Relaxed structures from a DFT study of a vacancy of Si next to interstitial O in Si3N4 (P63/m)

They can include metastable forms, forms that only their symmetry keeps from distorting, and reference structures, such as a clean host or a free molecule. Many lattices were held, and may come from another functional. Learned potentials proposed many of the starting structures, and made any amorphous part.

A supercell with the defect (48 N, 1 O and 35 Si atoms, charge +3, net moment 1 μB), relaxed in r2SCAN:
84
Lattice="3.8027 -6.5865 -5.8122 3.8027 6.5865 -5.8122 7.6055 0 5.8122" pbc="T T T"
N 9.967 -0.163 -9.45
N 6.197 -1.976 -9.437
N 6.572 2.178 -9.427
Si 5.376 -1.522 -7.984
Si 10.01 -1.182 -8.024
Si 7.468 2.657 -8.03
N 10.007 -0.224 -6.582
Si 9.869 1.479 -6.645
N 6.828 1.88 -6.59
Si 7.807 -2.636 -6.537
N 6.21 -1.972 -6.528
Si 5.19 1.094 -6.516
N 7.529 1.994 -5.429
N 8.88 1.941 -5.233
N 5.164 -4.649 -5.105
Si 3.574 -3.913 -5.082
N 11.398 -2.189 -5.102
N 8.61 -2.139 -5.095
Si 5.393 -1.531 -5.065
Si 12.987 -1.528 -5.086
Si 10.023 -1.151 -5.104
N 5.209 0.195 -5.053
N 12.83 0.196 -5.083
N 4.713 4.463 -5.084
Si 5.658 5.811 -5.096
N 3.8 -2.204 -5.041
O 6.842 2.832 -4.558
Si 6.066 -4.991 -3.668
N 7.64 -4.358 -3.663
N 9.958 -0.189 -3.656
N 11.365 2.176 -3.687
N 10.407 -4.405 -3.614
Si 7.824 -2.633 -3.639
N 6.215 -1.977 -3.603
N 2.397 -0.22 -3.611
Si 5.091 1.103 -3.588
Si 12.772 1.135 -3.633
Si 9.77 1.515 -3.627
N 3.77 2.187 -3.645
Si 3.949 3.891 -3.601
N 6.519 2.065 -3.396
N 7.6 4.389 -2.29
N 5.256 -4.554 -2.235
Si 11.189 -3.885 -2.168
N 8.644 -2.177 -2.188
N 11.393 -2.177 -2.171
Si 5.387 -1.521 -2.15
Si 2.42 -1.179 -2.167
Si 10.026 -1.134 -2.185
N 12.791 0.204 -2.177
N 9.019 2.011 -2.164
N 4.799 4.419 -2.195
Si 9.177 5.085 -2.189
N 5.146 0.187 -2.128
Si 7.434 2.683 -2.092
N 3.802 -2.22 -2.028
Si 7.885 -2.717 -0.75
N 2.331 -0.161 -0.751
Si 2.215 1.6 -0.771
Si 11.575 3.896 -0.752
Si 9.007 -5.451 -0.716
N 7.616 -4.41 -0.721
N 10.378 -4.398 -0.719
N 6.301 -1.949 -0.728
N 10.007 -0.2 -0.721
Si 5.179 1.207 -0.735
Si 9.848 1.52 -0.713
N 3.805 2.226 -0.728
N 6.599 2.179 -0.68
N 11.465 2.191 -0.712
N 10.004 4.604 -0.748
N 8.611 -2.159 0.729
Si 5.981 -1.231 0.732
Si 10.039 -1.147 0.732
N 5.236 0.242 0.739
N 8.985 1.97 0.721
Si 7.407 2.684 0.756
Si 7.868 -2.726 2.193
N 6.293 -1.943 2.198
Si 5.202 1.203 2.215
Si 9.786 1.51 2.176
N 8.65 -2.226 3.647
N 5.2 0.213 3.628
N 8.97 2.004 3.618

A supercell with the defect (48 N, 1 O and 35 Si atoms, charge +3, net moment 1 μB), relaxed in HSE06:
84
Lattice="3.8027 -6.5865 -5.8122 3.8027 6.5865 -5.8122 7.6055 0 5.8122" pbc="T T T"
N 6.196 -1.975 -9.437
N 9.965 -0.161 -9.45
N 6.567 2.18 -9.427
Si 5.375 -1.522 -7.984
Si 10.011 -1.183 -8.024
Si 7.462 2.659 -8.028
N 10.009 -0.226 -6.583
Si 9.864 1.476 -6.645
N 6.828 1.887 -6.582
Si 7.807 -2.638 -6.536
N 6.209 -1.974 -6.529
Si 5.193 1.094 -6.514
N 7.534 2.023 -5.431
N 8.867 1.924 -5.232
N 5.159 -4.657 -5.103
Si 3.57 -3.914 -5.081
N 11.398 -2.189 -5.104
N 8.611 -2.141 -5.094
Si 5.391 -1.534 -5.066
Si 12.986 -1.529 -5.086
Si 10.024 -1.152 -5.105
N 5.206 0.193 -5.053
N 12.829 0.195 -5.082
N 4.709 4.469 -5.084
Si 5.65 5.821 -5.096
N 3.797 -2.206 -5.04
O 6.861 2.824 -4.556
Si 6.064 -4.989 -3.665
N 7.64 -4.359 -3.662
N 9.96 -0.19 -3.656
N 11.362 2.176 -3.688
N 10.407 -4.403 -3.615
Si 7.825 -2.634 -3.639
N 6.214 -1.98 -3.605
N 2.398 -0.218 -3.612
Si 5.093 1.103 -3.589
Si 12.768 1.134 -3.632
Si 9.769 1.513 -3.625
N 3.771 2.188 -3.643
Si 3.948 3.893 -3.601
N 6.53 2.062 -3.412
N 7.6 4.387 -2.294
N 5.252 -4.554 -2.233
Si 11.187 -3.883 -2.168
N 8.644 -2.177 -2.188
N 11.392 -2.176 -2.17
Si 5.386 -1.522 -2.152
Si 2.422 -1.176 -2.168
Si 10.027 -1.134 -2.185
N 12.793 0.205 -2.175
N 9.018 2.009 -2.164
N 4.799 4.417 -2.194
Si 9.176 5.083 -2.19
N 5.153 0.188 -2.129
Si 7.432 2.681 -2.096
N 3.801 -2.218 -2.029
Si 7.884 -2.719 -0.751
N 2.332 -0.16 -0.751
Si 2.215 1.601 -0.77
Si 11.574 3.898 -0.751
Si 9.004 -5.452 -0.716
N 7.612 -4.412 -0.719
N 10.374 -4.397 -0.72
N 6.301 -1.951 -0.729
N 10.007 -0.199 -0.722
Si 5.181 1.206 -0.734
Si 9.851 1.522 -0.712
N 3.806 2.225 -0.726
N 6.599 2.18 -0.683
N 11.467 2.191 -0.712
N 10.003 4.603 -0.749
N 8.605 -2.153 0.729
Si 5.996 -1.228 0.731
Si 10.039 -1.145 0.731
N 5.248 0.243 0.739
N 8.986 1.971 0.721
Si 7.407 2.685 0.755
Si 7.868 -2.727 2.195
N 6.293 -1.943 2.198
Si 5.203 1.203 2.215
Si 9.787 1.512 2.177
N 8.65 -2.224 3.649
N 5.199 0.212 3.628
N 8.969 2.006 3.619

A supercell with the defect (48 N, 1 O and 35 Si atoms, charge +3, net moment 1 μB), relaxed in PBEsol:
84
Lattice="3.8027 -6.5865 -5.8122 3.8027 6.5865 -5.8122 7.6055 0 5.8122" pbc="T T T"
N 6.206 -1.986 -9.436
N 9.983 -0.144 -9.44
N 6.548 2.178 -9.427
Si 5.382 -1.538 -7.983
Si 10.022 -1.168 -8.021
Si 7.446 2.66 -8.031
N 10.012 -0.209 -6.579
Si 9.858 1.497 -6.638
N 6.824 1.873 -6.584
Si 7.824 -2.638 -6.537
N 6.215 -1.992 -6.527
Si 5.186 1.085 -6.514
N 7.512 1.999 -5.427
N 8.861 1.957 -5.229
N 5.143 -4.671 -5.104
Si 3.554 -3.917 -5.081
N 11.397 -2.191 -5.103
N 8.623 -2.134 -5.095
Si 5.396 -1.548 -5.066
Si 12.994 -1.545 -5.085
Si 10.034 -1.137 -5.103
N 5.206 0.18 -5.052
N 12.825 0.181 -5.082
N 4.728 4.478 -5.082
Si 5.648 5.855 -5.094
N 3.797 -2.21 -5.038
O 6.809 2.826 -4.558
Si 6.062 -4.974 -3.662
N 7.644 -4.356 -3.665
N 9.961 -0.173 -3.657
N 11.362 2.175 -3.693
N 10.395 -4.413 -3.615
Si 7.841 -2.634 -3.64
N 6.22 -1.997 -3.606
N 2.409 -0.203 -3.614
Si 5.084 1.088 -3.586
Si 12.755 1.121 -3.633
Si 9.756 1.535 -3.636
N 3.775 2.191 -3.648
Si 3.967 3.894 -3.601
N 6.511 2.061 -3.4
N 7.598 4.385 -2.293
N 5.246 -4.535 -2.231
Si 11.17 -3.881 -2.168
N 8.659 -2.171 -2.19
N 11.391 -2.175 -2.172
Si 5.391 -1.543 -2.152
Si 2.436 -1.162 -2.17
Si 10.036 -1.116 -2.186
N 12.788 0.191 -2.175
N 9.016 2.028 -2.164
N 4.812 4.426 -2.193
Si 9.18 5.065 -2.188
N 5.141 0.167 -2.127
Si 7.419 2.681 -2.089
N 3.799 -2.221 -2.024
Si 7.902 -2.72 -0.753
N 2.347 -0.143 -0.759
Si 2.211 1.617 -0.775
Si 8.994 -5.467 -0.717
N 7.616 -4.411 -0.718
N 10.358 -4.398 -0.72
N 6.308 -1.971 -0.735
N 10.018 -0.182 -0.722
Si 5.17 1.188 -0.733
Si 9.851 1.541 -0.715
N 3.808 2.227 -0.726
N 6.586 2.169 -0.677
N 11.474 2.196 -0.712
Si 11.593 3.903 -0.749
N 10.013 4.593 -0.746
N 8.609 -2.136 0.729
Si 6.011 -1.243 0.732
Si 10.049 -1.13 0.73
N 5.227 0.22 0.74
N 8.981 1.985 0.717
Si 7.393 2.683 0.757
Si 7.885 -2.73 2.197
N 6.3 -1.963 2.206
Si 5.193 1.184 2.213
Si 9.783 1.529 2.173
N 8.669 -2.22 3.649
N 5.191 0.196 3.628
N 8.96 2.02 3.614

A supercell with the defect (48 N, 1 O and 35 Si atoms, charge +3, net moment 1 μB), relaxed in RPBE:
84
Lattice="3.8027 -6.5865 -5.8122 3.8027 6.5865 -5.8122 7.6055 0 5.8122" pbc="T T T"
N 6.204 -1.982 -9.436
N 9.992 -0.151 -9.442
N 6.555 2.175 -9.426
Si 5.379 -1.536 -7.983
Si 10.02 -1.17 -8.021
Si 7.453 2.657 -8.031
N 10.009 -0.211 -6.579
Si 9.865 1.494 -6.641
N 6.828 1.865 -6.589
Si 7.82 -2.635 -6.537
N 6.213 -1.988 -6.527
Si 5.187 1.085 -6.514
N 7.521 1.992 -5.424
N 8.877 1.967 -5.23
N 5.143 -4.682 -5.104
Si 3.558 -3.92 -5.081
N 11.395 -2.191 -5.103
N 8.616 -2.128 -5.095
Si 5.395 -1.544 -5.066
Si 12.991 -1.542 -5.085
Si 10.029 -1.138 -5.103
N 5.207 0.182 -5.052
N 12.832 0.183 -5.083
N 4.726 4.481 -5.083
Si 5.642 5.859 -5.095
N 3.797 -2.212 -5.037
O 6.822 2.849 -4.557
Si 6.066 -4.981 -3.663
N 7.645 -4.355 -3.667
N 9.956 -0.174 -3.657
N 11.366 2.176 -3.692
N 10.399 -4.418 -3.615
Si 7.836 -2.631 -3.641
N 6.218 -1.993 -3.606
N 2.406 -0.206 -3.613
Si 5.086 1.092 -3.587
Si 12.76 1.123 -3.633
Si 9.761 1.534 -3.634
N 3.773 2.192 -3.649
Si 3.964 3.897 -3.602
N 6.511 2.065 -3.396
N 7.597 4.385 -2.291
N 5.25 -4.541 -2.234
Si 11.173 -3.884 -2.169
N 8.652 -2.165 -2.19
N 11.389 -2.176 -2.173
Si 5.388 -1.54 -2.151
Si 2.433 -1.166 -2.169
Si 10.032 -1.117 -2.186
N 12.79 0.193 -2.176
N 9.015 2.022 -2.164
N 4.806 4.432 -2.194
Si 9.178 5.067 -2.187
N 5.146 0.17 -2.129
Si 7.421 2.68 -2.087
N 3.798 -2.224 -2.014
Si 7.897 -2.717 -0.753
N 2.353 -0.148 -0.759
Si 2.213 1.611 -0.777
Si 9 -5.466 -0.717
N 7.621 -4.41 -0.72
N 10.365 -4.401 -0.72
N 6.301 -1.973 -0.733
N 10.014 -0.184 -0.722
Si 5.171 1.188 -0.733
Si 9.851 1.538 -0.715
N 3.808 2.228 -0.727
N 6.59 2.163 -0.675
N 11.474 2.197 -0.712
Si 11.59 3.905 -0.749
N 10.011 4.596 -0.746
N 8.604 -2.132 0.729
Si 6.004 -1.244 0.732
Si 10.047 -1.133 0.73
N 5.217 0.217 0.739
N 8.981 1.979 0.718
Si 7.396 2.681 0.758
Si 7.879 -2.726 2.196
N 6.29 -1.967 2.204
Si 5.194 1.183 2.212
Si 9.784 1.524 2.173
N 8.661 -2.215 3.648
N 5.198 0.197 3.628
N 8.96 2.012 3.615
